Relaxed structures: Fm-3m ScSb(100) on P-3m1 BaMg2P2(10-11)

4 cells of ScSb(100) on 2 of BaMg2P2(10-11), with [011] along [1-210]; the film is strained by +4.8% and +1.9% in the plane and −1.1% along its normal. The learned potential PET-MAD placed the film on the substrate, for up to three pairs of terminations. DFT then relaxed up to 6 Å on each side of the interface, with the rest of the substrate held and the rest of the film rigid, and the same atoms of each slab alone.

The interface (14 Ba, 28 Mg, 28 P, 16 Sb and 16 Sc atoms), relaxed in r2SCAN+rVV10:
102
Lattice="4.35 0 0 0 16.9263 0 0 0 46.08" pbc="T T F"
Mg 0.001 3.185 6.653
Mg 2.176 11.648 6.653
P 2.177 4.409 7.047
P 0.002 12.872 7.047
Ba 0.003 6.896 7.156
Ba 2.178 15.359 7.156
P 0 0.82 7.497
P 2.175 9.283 7.497
Mg 2.177 1.991 8.321
Mg 0.001 10.454 8.321
Mg 2.175 4.851 9.634
Mg 0 13.314 9.634
P 4.349 6.1 10.388
P 2.175 14.563 10.388
Ba 0 0.071 10.64
Ba 2.175 8.535 10.64
P 2.174 2.526 10.854
P 4.349 10.989 10.854
Mg 0 3.758 11.598
Mg 2.175 12.221 11.598
Mg 0 6.539 13.02
Mg 2.175 15.002 13.02
P 2.175 7.778 13.807
P 0 16.241 13.807
Ba 2.175 1.755 13.996
Ba 0 10.219 13.996
P 0 4.196 14.185
P 2.175 12.66 14.185
Mg 2.175 5.435 14.971
Mg 0 13.898 14.971
Mg 2.175 8.216 16.393
Mg 0 16.679 16.393
P 2.175 0.991 17.18
P 0 9.455 17.18
Ba 0 3.432 17.369
Ba 2.175 11.896 17.369
P 2.175 5.873 17.558
P 0 14.336 17.558
Mg 0 7.112 18.345
Mg 2.175 15.575 18.345
Mg 2.175 1.43 19.767
Mg 0 9.893 19.767
P 0 2.668 20.554
P 2.175 11.131 20.554
Ba 2.175 5.109 20.742
Ba 0 13.572 20.742
P 0 7.55 20.931
P 2.175 16.013 20.931
Mg 0 0.326 21.718
Mg 2.175 8.789 21.718
Mg 0 3.107 23.14
Mg 2.175 11.57 23.14
P 2.189 4.338 23.939
P 4.336 12.803 23.941
Ba 0.027 6.774 24.127
Ba 2.148 15.238 24.128
P 4.298 0.755 24.286
P 2.228 9.218 24.286
Mg 2.107 1.98 25.076
Mg 0.069 10.443 25.076
Mg 2.176 4.815 26.514
Mg 0.002 13.277 26.518
P 0.124 6.036 27.395
Ba 2.29 8.441 27.433
P 2.053 14.5 27.403
Ba 4.237 16.907 27.432
P 2.016 2.383 27.666
P 0.162 10.846 27.665
Mg 4.234 3.636 28.216
Mg 2.296 12.097 28.217
Sc 0.817 6.253 30.546
Sc 1.375 14.716 30.535
Sc 1.441 1.954 30.636
Sc 0.748 10.416 30.639
Sb 3.014 8.347 30.675
Sb 3.526 16.811 30.674
Sb 3.221 4.182 30.755
Sb 3.318 12.644 30.753
Sb 1.06 6.236 33.539
Sb 1.131 14.7 33.536
Sb 1.147 1.994 33.566
Sc 3.292 4.117 33.597
Sc 3.202 8.338 33.571
Sb 1.043 10.458 33.567
Sc 3.249 12.582 33.596
Sc 3.338 16.8 33.57
Sb 3.269 4.115 36.444
Sb 3.269 8.347 36.444
Sb 3.269 12.579 36.444
Sb 3.269 16.81 36.444
Sc 1.098 2.002 36.524
Sc 1.098 6.233 36.524
Sc 1.098 10.465 36.524
Sc 1.098 14.696 36.524
Sc 3.268 4.122 39.245
Sc 3.268 8.353 39.245
Sc 3.268 12.585 39.245
Sc 3.268 16.816 39.245
Sb 1.096 2.002 39.504
Sb 1.096 6.234 39.504
Sb 1.096 10.466 39.504
Sb 1.096 14.697 39.504

The strained slab of Fm-3m ScSb(100) alone (16 Sb and 16 Sc atoms), relaxed in r2SCAN+rVV10:
32
Lattice="4.35 0 0 0 16.9263 0 0 0 22.4" pbc="T T F"
Sb 3.272 4.098 6.735
Sb 3.272 8.33 6.735
Sb 3.271 12.561 6.735
Sb 3.272 16.793 6.735
Sc 1.095 1.984 6.982
Sc 1.097 6.215 6.982
Sc 1.097 10.447 6.982
Sc 1.095 14.678 6.982
Sc 3.273 4.096 9.694
Sc 3.272 8.328 9.694
Sc 3.272 12.559 9.694
Sc 3.273 16.791 9.694
Sb 1.097 1.98 9.8
Sb 1.097 6.212 9.8
Sb 1.097 10.444 9.8
Sb 1.097 14.675 9.8
Sb 3.272 4.093 12.62
Sb 3.272 8.324 12.62
Sb 3.272 12.556 12.62
Sb 3.272 16.787 12.62
Sc 1.1 1.979 12.7
Sc 1.1 6.21 12.7
Sc 1.1 10.442 12.7
Sc 1.1 14.674 12.7
Sc 3.27 4.099 15.421
Sc 3.27 8.331 15.421
Sc 3.27 12.562 15.421
Sc 3.27 16.794 15.421
Sb 1.098 1.979 15.68
Sb 1.098 6.211 15.68
Sb 1.098 10.443 15.68
Sb 1.098 14.674 15.68
